Relaxed structures from a DFT study of CH2CHO adsorbed on Ir(111)

They can include metastable forms and reference structures, such as a clean host or a free molecule. Learned potentials proposed many of the starting structures, and made any amorphous part.

A slab (C2H3Ir96O), relaxed in rev-vdW-DF2 with the first 64 atoms held:
102
Lattice="10.9144 0 0 -5.4572 9.4522 0 0 0 27.5" pbc="T T F"
Ir 1.364 0.788 6
Ir 4.093 0.788 6
Ir 6.822 0.788 6
Ir 9.55 0.788 6
Ir 0 3.151 6
Ir 2.729 3.151 6
Ir 5.457 3.151 6
Ir 8.186 3.151 6
Ir -1.364 5.514 6
Ir 1.364 5.514 6
Ir 4.093 5.514 6
Ir 6.822 5.514 6
Ir -2.729 7.877 6
Ir 0 7.877 6
Ir 2.729 7.877 6
Ir 5.457 7.877 6
Ir 0 0 8.228
Ir 2.729 0 8.228
Ir 5.457 0 8.228
Ir 8.186 0 8.228
Ir -1.364 2.363 8.228
Ir 1.364 2.363 8.228
Ir 4.093 2.363 8.228
Ir 6.822 2.363 8.228
Ir -2.729 4.726 8.228
Ir 0 4.726 8.228
Ir 2.729 4.726 8.228
Ir 5.457 4.726 8.228
Ir -4.093 7.089 8.228
Ir -1.364 7.089 8.228
Ir 1.364 7.089 8.228
Ir 4.093 7.089 8.228
Ir 0 1.575 10.456
Ir 2.729 1.575 10.456
Ir 5.457 1.575 10.456
Ir 8.186 1.575 10.456
Ir -1.364 3.938 10.456
Ir 1.364 3.938 10.456
Ir 4.093 3.938 10.456
Ir 6.822 3.938 10.456
Ir -2.729 6.301 10.456
Ir 0 6.301 10.456
Ir 2.729 6.301 10.456
Ir 5.457 6.301 10.456
Ir -4.093 8.665 10.456
Ir -1.364 8.665 10.456
Ir 1.364 8.665 10.456
Ir 4.093 8.665 10.456
Ir 1.364 0.788 12.684
Ir 4.093 0.788 12.684
Ir 6.822 0.788 12.684
Ir 9.55 0.788 12.684
Ir 0 3.151 12.684
Ir 2.729 3.151 12.684
Ir 5.457 3.151 12.684
Ir 8.186 3.151 12.684
Ir -1.364 5.514 12.684
Ir 1.364 5.514 12.684
Ir 4.093 5.514 12.684
Ir 6.822 5.514 12.684
Ir -2.729 7.877 12.684
Ir 0 7.877 12.684
Ir 2.729 7.877 12.684
Ir 5.457 7.877 12.684
Ir 2.738 -0.001 14.898
Ir 1.372 2.365 14.894
Ir 4.099 2.359 14.902
Ir 6.827 2.355 14.898
Ir 9.553 2.356 14.899
Ir -2.724 4.722 14.897
Ir 0.009 4.729 14.898
Ir 2.733 4.743 14.93
Ir 5.459 4.726 14.9
Ir -4.089 7.088 14.896
Ir -1.356 7.09 14.892
Ir 1.371 7.094 14.931
Ir 4.084 7.084 14.916
Ir 0.015 9.443 14.917
Ir 2.721 9.438 14.917
Ir 5.456 9.446 14.895
Ir 0.016 1.57 17.08
Ir 2.739 1.57 17.081
Ir 5.469 1.578 17.079
Ir 8.204 1.583 17.076
Ir -1.354 3.928 17.083
Ir 1.366 3.918 17.076
Ir 4.117 3.916 17.079
Ir 6.834 3.932 17.082
Ir -2.72 6.293 17.079
Ir -0.027 6.279 17.071
Ir 2.744 6.283 17.147
Ir 5.49 6.294 17.078
Ir -4.077 8.66 17.08
Ir -1.369 8.655 17.077
Ir 4.138 8.676 17.067
Ir 1.375 8.666 17.201
O 2.684 6.413 19.271
C 1.473 8.522 19.295
H 0.456 8.558 19.736
H 1.975 9.413 19.727
C 2.139 7.351 19.878
H 2.176 7.274 20.984

A slab (C2H3Ir96O), relaxed in rev-vdW-DF2 with the first 64 atoms held:
102
Lattice="10.9144 0 0 -5.4572 9.4522 0 0 0 27.5" pbc="T T F"
Ir 1.364 0.788 6
Ir 4.093 0.788 6
Ir 6.822 0.788 6
Ir 9.55 0.788 6
Ir 0 3.151 6
Ir 2.729 3.151 6
Ir 5.457 3.151 6
Ir 8.186 3.151 6
Ir -1.364 5.514 6
Ir 1.364 5.514 6
Ir 4.093 5.514 6
Ir 6.822 5.514 6
Ir -2.729 7.877 6
Ir 0 7.877 6
Ir 2.729 7.877 6
Ir 5.457 7.877 6
Ir 0 0 8.228
Ir 2.729 0 8.228
Ir 5.457 0 8.228
Ir 8.186 0 8.228
Ir -1.364 2.363 8.228
Ir 1.364 2.363 8.228
Ir 4.093 2.363 8.228
Ir 6.822 2.363 8.228
Ir -2.729 4.726 8.228
Ir 0 4.726 8.228
Ir 2.729 4.726 8.228
Ir 5.457 4.726 8.228
Ir -4.093 7.089 8.228
Ir -1.364 7.089 8.228
Ir 1.364 7.089 8.228
Ir 4.093 7.089 8.228
Ir 0 1.575 10.456
Ir 2.729 1.575 10.456
Ir 5.457 1.575 10.456
Ir 8.186 1.575 10.456
Ir -1.364 3.938 10.456
Ir 1.364 3.938 10.456
Ir 4.093 3.938 10.456
Ir 6.822 3.938 10.456
Ir -2.729 6.301 10.456
Ir 0 6.301 10.456
Ir 2.729 6.301 10.456
Ir 5.457 6.301 10.456
Ir -4.093 8.665 10.456
Ir -1.364 8.665 10.456
Ir 1.364 8.665 10.456
Ir 4.093 8.665 10.456
Ir 1.364 0.788 12.684
Ir 4.093 0.788 12.684
Ir 6.822 0.788 12.684
Ir 9.55 0.788 12.684
Ir 0 3.151 12.684
Ir 2.729 3.151 12.684
Ir 5.457 3.151 12.684
Ir 8.186 3.151 12.684
Ir -1.364 5.514 12.684
Ir 1.364 5.514 12.684
Ir 4.093 5.514 12.684
Ir 6.822 5.514 12.684
Ir -2.729 7.877 12.684
Ir 0 7.877 12.684
Ir 2.729 7.877 12.684
Ir 5.457 7.877 12.684
Ir 5.462 0 14.894
Ir -1.36 2.359 14.895
Ir 1.367 2.356 14.893
Ir 4.099 2.365 14.893
Ir 6.823 2.363 14.898
Ir -2.729 4.726 14.894
Ir 0.004 4.722 14.896
Ir 2.74 4.728 14.892
Ir 5.462 4.749 14.93
Ir -1.363 7.085 14.895
Ir 1.373 7.087 14.896
Ir 4.108 7.093 14.935
Ir 6.819 7.081 14.911
Ir -2.739 9.439 14.911
Ir 2.749 9.439 14.933
Ir 5.454 9.439 14.913
Ir 0.017 1.593 17.071
Ir 2.743 1.573 17.081
Ir 5.468 1.569 17.078
Ir 8.192 1.589 17.079
Ir -1.351 3.929 17.08
Ir 1.377 3.924 17.08
Ir 4.09 3.917 17.073
Ir 6.847 3.913 17.078
Ir -2.684 6.279 17.073
Ir 0.012 6.292 17.079
Ir 2.699 6.268 17.07
Ir -4.033 8.671 17.085
Ir -1.343 8.659 17.078
Ir 1.351 8.654 17.076
Ir 4.073 8.677 17.142
Ir 5.482 6.257 17.205
C 5.367 7.753 19.214
O 4.257 8.432 19.197
H -4.587 8.341 19.273
C 5.436 6.329 19.371
H 4.528 5.853 19.751
H 6.372 5.933 19.773

A slab (C2H3Ir96O), relaxed in rev-vdW-DF2 with the first 64 atoms held:
102
Lattice="10.9144 0 0 -5.4572 9.4522 0 0 0 27.5" pbc="T T F"
Ir 1.364 0.788 6
Ir 4.093 0.788 6
Ir 6.822 0.788 6
Ir 9.55 0.788 6
Ir 0 3.151 6
Ir 2.729 3.151 6
Ir 5.457 3.151 6
Ir 8.186 3.151 6
Ir -1.364 5.514 6
Ir 1.364 5.514 6
Ir 4.093 5.514 6
Ir 6.822 5.514 6
Ir -2.729 7.877 6
Ir 0 7.877 6
Ir 2.729 7.877 6
Ir 5.457 7.877 6
Ir 0 0 8.228
Ir 2.729 0 8.228
Ir 5.457 0 8.228
Ir 8.186 0 8.228
Ir -1.364 2.363 8.228
Ir 1.364 2.363 8.228
Ir 4.093 2.363 8.228
Ir 6.822 2.363 8.228
Ir -2.729 4.726 8.228
Ir 0 4.726 8.228
Ir 2.729 4.726 8.228
Ir 5.457 4.726 8.228
Ir -4.093 7.089 8.228
Ir -1.364 7.089 8.228
Ir 1.364 7.089 8.228
Ir 4.093 7.089 8.228
Ir 0 1.575 10.456
Ir 2.729 1.575 10.456
Ir 5.457 1.575 10.456
Ir 8.186 1.575 10.456
Ir -1.364 3.938 10.456
Ir 1.364 3.938 10.456
Ir 4.093 3.938 10.456
Ir 6.822 3.938 10.456
Ir -2.729 6.301 10.456
Ir 0 6.301 10.456
Ir 2.729 6.301 10.456
Ir 5.457 6.301 10.456
Ir -4.093 8.665 10.456
Ir -1.364 8.665 10.456
Ir 1.364 8.665 10.456
Ir 4.093 8.665 10.456
Ir 1.364 0.788 12.684
Ir 4.093 0.788 12.684
Ir 6.822 0.788 12.684
Ir 9.55 0.788 12.684
Ir 0 3.151 12.684
Ir 2.729 3.151 12.684
Ir 5.457 3.151 12.684
Ir 8.186 3.151 12.684
Ir -1.364 5.514 12.684
Ir 1.364 5.514 12.684
Ir 4.093 5.514 12.684
Ir 6.822 5.514 12.684
Ir -2.729 7.877 12.684
Ir 0 7.877 12.684
Ir 2.729 7.877 12.684
Ir 5.457 7.877 12.684
Ir 0 0.008 14.905
Ir 2.729 0 14.895
Ir 5.466 0.002 14.896
Ir 8.197 0.01 14.899
Ir -1.356 2.352 14.92
Ir 1.354 2.353 14.911
Ir 4.094 2.359 14.906
Ir 6.839 2.358 14.904
Ir -2.708 4.705 14.924
Ir -0.018 4.703 14.935
Ir 2.716 4.715 14.895
Ir 5.462 4.718 14.901
Ir -1.361 7.085 14.896
Ir 1.365 7.087 14.897
Ir 4.091 7.094 14.892
Ir 6.821 7.086 14.9
Ir 2.751 1.565 17.081
Ir 5.465 1.567 17.083
Ir 1.388 3.935 17.076
Ir 4.084 3.934 17.082
Ir 6.786 3.949 17.068
Ir -1.383 3.977 17.143
Ir -2.733 6.327 17.075
Ir 0.017 6.32 17.079
Ir 2.729 6.291 17.078
Ir 5.453 6.295 17.076
Ir -4.077 8.647 17.079
Ir 4.095 8.627 17.064
Ir -1.351 8.66 17.079
Ir 1.37 8.665 17.084
Ir 0.035 1.528 17.167
Ir 8.186 1.568 17.188
C 9.007 2.188 19.137
O -1.814 3.555 19.065
C -0.574 1.522 19.204
H 10.284 0.5 19.601
H 8.225 1.859 19.847
H 0.169 2.123 19.751

A slab (C2H3Ir96O), relaxed in rev-vdW-DF2 with the first 64 atoms held:
102
Lattice="10.9144 0 0 -5.4572 9.4522 0 0 0 27.5" pbc="T T F"
Ir 1.364 0.788 6
Ir 4.093 0.788 6
Ir 6.822 0.788 6
Ir 9.55 0.788 6
Ir 0 3.151 6
Ir 2.729 3.151 6
Ir 5.457 3.151 6
Ir 8.186 3.151 6
Ir -1.364 5.514 6
Ir 1.364 5.514 6
Ir 4.093 5.514 6
Ir 6.822 5.514 6
Ir -2.729 7.877 6
Ir 0 7.877 6
Ir 2.729 7.877 6
Ir 5.457 7.877 6
Ir 0 0 8.228
Ir 2.729 0 8.228
Ir 5.457 0 8.228
Ir 8.186 0 8.228
Ir -1.364 2.363 8.228
Ir 1.364 2.363 8.228
Ir 4.093 2.363 8.228
Ir 6.822 2.363 8.228
Ir -2.729 4.726 8.228
Ir 0 4.726 8.228
Ir 2.729 4.726 8.228
Ir 5.457 4.726 8.228
Ir -4.093 7.089 8.228
Ir -1.364 7.089 8.228
Ir 1.364 7.089 8.228
Ir 4.093 7.089 8.228
Ir 0 1.575 10.456
Ir 2.729 1.575 10.456
Ir 5.457 1.575 10.456
Ir 8.186 1.575 10.456
Ir -1.364 3.938 10.456
Ir 1.364 3.938 10.456
Ir 4.093 3.938 10.456
Ir 6.822 3.938 10.456
Ir -2.729 6.301 10.456
Ir 0 6.301 10.456
Ir 2.729 6.301 10.456
Ir 5.457 6.301 10.456
Ir -4.093 8.665 10.456
Ir -1.364 8.665 10.456
Ir 1.364 8.665 10.456
Ir 4.093 8.665 10.456
Ir 1.364 0.788 12.684
Ir 4.093 0.788 12.684
Ir 6.822 0.788 12.684
Ir 9.55 0.788 12.684
Ir 0 3.151 12.684
Ir 2.729 3.151 12.684
Ir 5.457 3.151 12.684
Ir 8.186 3.151 12.684
Ir -1.364 5.514 12.684
Ir 1.364 5.514 12.684
Ir 4.093 5.514 12.684
Ir 6.822 5.514 12.684
Ir -2.729 7.877 12.684
Ir 0 7.877 12.684
Ir 2.729 7.877 12.684
Ir 5.457 7.877 12.684
Ir -1.359 2.361 14.895
Ir 1.37 2.358 14.891
Ir 4.106 2.371 14.895
Ir 6.83 2.363 14.902
Ir -2.729 4.728 14.896
Ir 0.007 4.723 14.895
Ir 2.74 4.729 14.9
Ir 5.465 4.734 14.895
Ir -1.363 7.083 14.905
Ir 1.391 7.074 14.932
Ir 4.1 7.089 14.902
Ir 6.799 7.065 14.931
Ir -2.729 9.441 14.887
Ir 0.015 9.443 14.893
Ir 2.751 9.438 14.932
Ir 5.448 9.435 14.922
Ir 0.023 1.597 17.071
Ir 2.745 1.566 17.074
Ir 5.469 1.562 17.077
Ir 8.19 1.596 17.079
Ir -1.353 3.936 17.084
Ir 1.365 3.915 17.077
Ir 4.112 3.876 17.054
Ir 6.846 3.928 17.082
Ir -2.711 6.291 17.089
Ir -0.004 6.289 17.081
Ir 2.693 6.29 17.127
Ir -4.03 8.679 17.058
Ir -1.345 8.662 17.079
Ir 1.351 8.674 17.081
Ir 4.117 8.712 17.14
Ir 5.478 6.315 17.242
C 4.126 5.998 18.947
H 3.003 6.291 19.031
O 4.483 8.378 19.132
C 4.967 7.143 19.258
H 4.295 5.056 19.481
H 5.79 7.024 19.976

A slab (C2H3Ir96O), relaxed in rev-vdW-DF2 with the first 64 atoms held:
102
Lattice="10.9144 0 0 -5.4572 9.4522 0 0 0 27.5" pbc="T T F"
Ir 1.364 0.788 6
Ir 4.093 0.788 6
Ir 6.822 0.788 6
Ir 9.55 0.788 6
Ir 0 3.151 6
Ir 2.729 3.151 6
Ir 5.457 3.151 6
Ir 8.186 3.151 6
Ir -1.364 5.514 6
Ir 1.364 5.514 6
Ir 4.093 5.514 6
Ir 6.822 5.514 6
Ir -2.729 7.877 6
Ir 0 7.877 6
Ir 2.729 7.877 6
Ir 5.457 7.877 6
Ir 0 0 8.228
Ir 2.729 0 8.228
Ir 5.457 0 8.228
Ir 8.186 0 8.228
Ir -1.364 2.363 8.228
Ir 1.364 2.363 8.228
Ir 4.093 2.363 8.228
Ir 6.822 2.363 8.228
Ir -2.729 4.726 8.228
Ir 0 4.726 8.228
Ir 2.729 4.726 8.228
Ir 5.457 4.726 8.228
Ir -4.093 7.089 8.228
Ir -1.364 7.089 8.228
Ir 1.364 7.089 8.228
Ir 4.093 7.089 8.228
Ir 0 1.575 10.456
Ir 2.729 1.575 10.456
Ir 5.457 1.575 10.456
Ir 8.186 1.575 10.456
Ir -1.364 3.938 10.456
Ir 1.364 3.938 10.456
Ir 4.093 3.938 10.456
Ir 6.822 3.938 10.456
Ir -2.729 6.301 10.456
Ir 0 6.301 10.456
Ir 2.729 6.301 10.456
Ir 5.457 6.301 10.456
Ir -4.093 8.665 10.456
Ir -1.364 8.665 10.456
Ir 1.364 8.665 10.456
Ir 4.093 8.665 10.456
Ir 1.364 0.788 12.684
Ir 4.093 0.788 12.684
Ir 6.822 0.788 12.684
Ir 9.55 0.788 12.684
Ir 0 3.151 12.684
Ir 2.729 3.151 12.684
Ir 5.457 3.151 12.684
Ir 8.186 3.151 12.684
Ir -1.364 5.514 12.684
Ir 1.364 5.514 12.684
Ir 4.093 5.514 12.684
Ir 6.822 5.514 12.684
Ir -2.729 7.877 12.684
Ir 0 7.877 12.684
Ir 2.729 7.877 12.684
Ir 5.457 7.877 12.684
Ir 2.731 0 14.896
Ir 5.465 0.003 14.893
Ir 8.195 0.004 14.917
Ir 9.54 2.347 14.927
Ir 1.363 2.359 14.892
Ir 4.102 2.364 14.894
Ir 6.841 2.35 14.924
Ir -2.722 4.719 14.893
Ir 0.002 4.721 14.897
Ir 2.738 4.731 14.89
Ir 5.463 4.723 14.9
Ir -4.088 7.089 14.898
Ir -1.36 7.086 14.897
Ir 1.374 7.1 14.906
Ir 4.099 7.11 14.929
Ir 5.442 9.445 14.921
Ir 0.054 1.59 17.064
Ir 2.743 1.575 17.078
Ir 5.442 1.574 17.074
Ir 1.381 3.937 17.08
Ir 4.099 3.936 17.078
Ir -1.344 3.955 17.073
Ir 6.827 3.95 17.076
Ir -2.715 6.296 17.082
Ir 0.012 6.291 17.083
Ir 2.732 6.278 17.074
Ir 5.484 6.277 17.079
Ir 1.33 8.64 17.075
Ir 4.135 8.632 17.139
Ir -4.055 8.658 17.076
Ir -1.358 8.659 17.078
Ir 8.182 1.599 17.227
C 8.349 0.237 19.242
O 3.978 8.959 19.172
C 8.353 1.657 19.396
H 1.927 9.139 19.368
H 9.297 2.111 19.706
H 7.453 2.11 19.819
